Relaxed point defects in InAgI2 (I4/mcm)

Each is one defect in a periodic cell, named by the atoms that it adds and removes. Nearby atoms may have rearranged, and its site needn't be the most stable one. Unless it was free, the lattice is the bulk crystal's, which may come from another functional.

One interstitial H atom (Ag12HI24In12, charge +1), loosely relaxed in r2SCAN+rVV10:
49
Lattice="8.2829 -8.2829 0 4.1414 -4.1414 11.366 -4.1414 -12.4243 3.7887" pbc="T T T"
In 0.202 -8.179 1.834
Ag 4.238 -8.183 1.867
Ag -0.032 -4.165 1.927
In 4.073 -4.113 1.934
H 4.646 -16.047 2.648
I 5.558 -15.126 3.818
I 1.557 -13.905 3.8
I -1.503 -10.887 3.789
I 6.745 -10.899 3.809
I 2.679 -9.747 3.775
I 5.701 -6.712 3.804
I 1.533 -5.657 3.809
I 2.626 -18.087 3.876
In 4.265 -20.676 5.723
Ag 0.013 -12.407 5.704
Ag 8.308 -12.384 5.672
In 4.02 -12.195 5.733
In 0.147 -8.504 5.698
In 8.26 -8.312 5.665
Ag 4.213 -8.237 5.694
Ag 4.023 -16.675 5.844
I 6.771 -13.961 7.481
I 5.732 -18.08 7.594
I 2.611 -14.982 7.6
I -1.512 -13.936 7.608
I 1.514 -10.89 7.64
I 9.814 -10.867 7.618
I 5.69 -9.755 7.602
I 2.641 -6.763 7.582
Ag 4.16 -16.546 9.419
Ag 8.261 -12.478 9.441
In 4.242 -12.416 9.434
In 0.07 -16.497 9.479
In 8.345 -16.445 9.452
Ag 4.102 -8.294 9.517
In 4.231 -4.298 9.475
Ag -0.042 -12.458 9.567
I 2.651 -18.074 11.347
I 6.751 -19.095 11.386
I 5.663 -15.015 11.352
I 1.624 -13.937 11.381
I 9.841 -13.92 11.362
I 6.784 -10.885 11.353
I 2.608 -9.831 11.412
I 5.654 -6.751 11.396
Ag 7.689 -21.299 12.83
In 8.241 -16.4 13.183
In 4.071 -20.508 13.31
Ag 4.157 -16.567 13.263

One interstitial H atom (Ag12HI24In12, charge -1), loosely relaxed in r2SCAN+rVV10:
49
Lattice="8.2829 -8.2829 0 4.1414 -4.1414 11.366 -4.1414 -12.4243 3.7887" pbc="T T T"
In 4.02 -4.223 1.773
In 0.193 -8.256 1.932
Ag 4.094 -8.281 1.904
Ag -0.046 -4.146 1.9
I 6.689 -10.955 3.79
I -1.54 -10.91 3.751
I 2.623 -9.856 3.778
I 1.545 -5.643 3.796
I 5.585 -6.769 3.854
I 2.575 -18.335 3.953
I 5.895 -15.004 3.977
I 1.385 -13.811 4.017
Ag 3.869 -16.314 5.465
In 4.185 -12.322 5.609
Ag 8.266 -12.406 5.672
Ag 4.092 -8.36 5.715
In 0.007 -8.384 5.801
In 8.018 -8.381 5.788
In 4.17 -20.707 5.869
Ag -0.218 -12.234 5.884
I 5.491 -17.911 7.214
I 2.549 -14.993 7.616
I -1.576 -14.027 7.604
I 6.778 -13.877 7.64
I 1.562 -10.855 7.609
I 9.831 -10.931 7.595
I 5.648 -9.821 7.628
I 2.641 -6.741 7.589
Ag 4.145 -16.595 9.407
Ag 0.07 -12.524 9.428
In 4.102 -12.448 9.446
In 0.031 -16.513 9.494
Ag 8.353 -12.424 9.547
Ag 4.132 -8.271 9.492
In 4.149 -4.321 9.538
In 8.301 -16.29 9.587
I 6.53 -18.976 10.569
I 2.607 -18.061 11.362
I 5.604 -15.019 11.35
I 9.81 -13.984 11.443
I 1.466 -13.896 11.44
I 6.747 -10.895 11.364
I 2.637 -9.865 11.366
I 5.658 -6.793 11.382
In 5.183 -20.431 13.156
In 8.015 -17.59 13.156
Ag 4.154 -16.58 13.256
H 7.191 -19.62 13.417
Ag 8.482 -20.892 13.557

One interstitial H atom (Ag12HI24In12, atomic moments summing to 0.7 μB), relaxed in r2SCAN+rVV10:
49
Lattice="8.2829 -8.2829 0 4.1414 -4.1414 11.366 -4.1414 -12.4243 3.7887" pbc="T T T"
Ag 4.106 -8.319 1.902
In 8.157 -8.2 1.913
Ag -0.027 -4.156 1.899
In 4.032 -4.152 1.889
In 0.169 -8.19 1.96
I 2.544 -18.104 3.743
I 6.653 -10.965 3.744
I 1.51 -13.963 3.768
I -1.571 -10.887 3.777
I 2.599 -9.838 3.801
I 5.566 -6.722 3.78
I 1.526 -5.623 3.812
I 5.918 -15.015 4.183
In 8.174 -8.338 5.53
Ag 3.964 -16.543 5.634
Ag 0.009 -12.402 5.662
Ag 8.192 -12.396 5.68
In 4.097 -12.25 5.699
Ag 4.083 -8.279 5.688
In 0.098 -8.441 5.857
I 5.557 -18.037 7.471
I -1.575 -13.947 7.494
I 9.755 -10.877 7.547
I 2.551 -15.022 7.592
I 1.477 -10.952 7.637
I 5.646 -9.788 7.574
I 2.588 -6.75 7.599
I 6.778 -13.887 7.71
In -0.027 -16.457 9.494
Ag 4.124 -16.537 9.465
Ag -0.109 -12.497 9.494
In 4.142 -12.502 9.452
Ag 8.369 -12.368 9.54
Ag 4.144 -8.26 9.46
In 4.09 -4.307 9.464
In 8.098 -16.393 9.612
I 6.392 -19.221 11.023
I 2.545 -18.076 11.346
I 2.666 -9.855 11.341
I 5.602 -15.041 11.416
I 9.773 -13.996 11.409
I 1.463 -13.904 11.379
I 6.748 -10.884 11.392
I 5.622 -6.752 11.379
H 8.206 -19.367 13.062
In 4.196 -20.63 13.191
In 8.378 -17.396 13.259
Ag 4.057 -16.594 13.272
Ag 8.786 -20.938 13.699
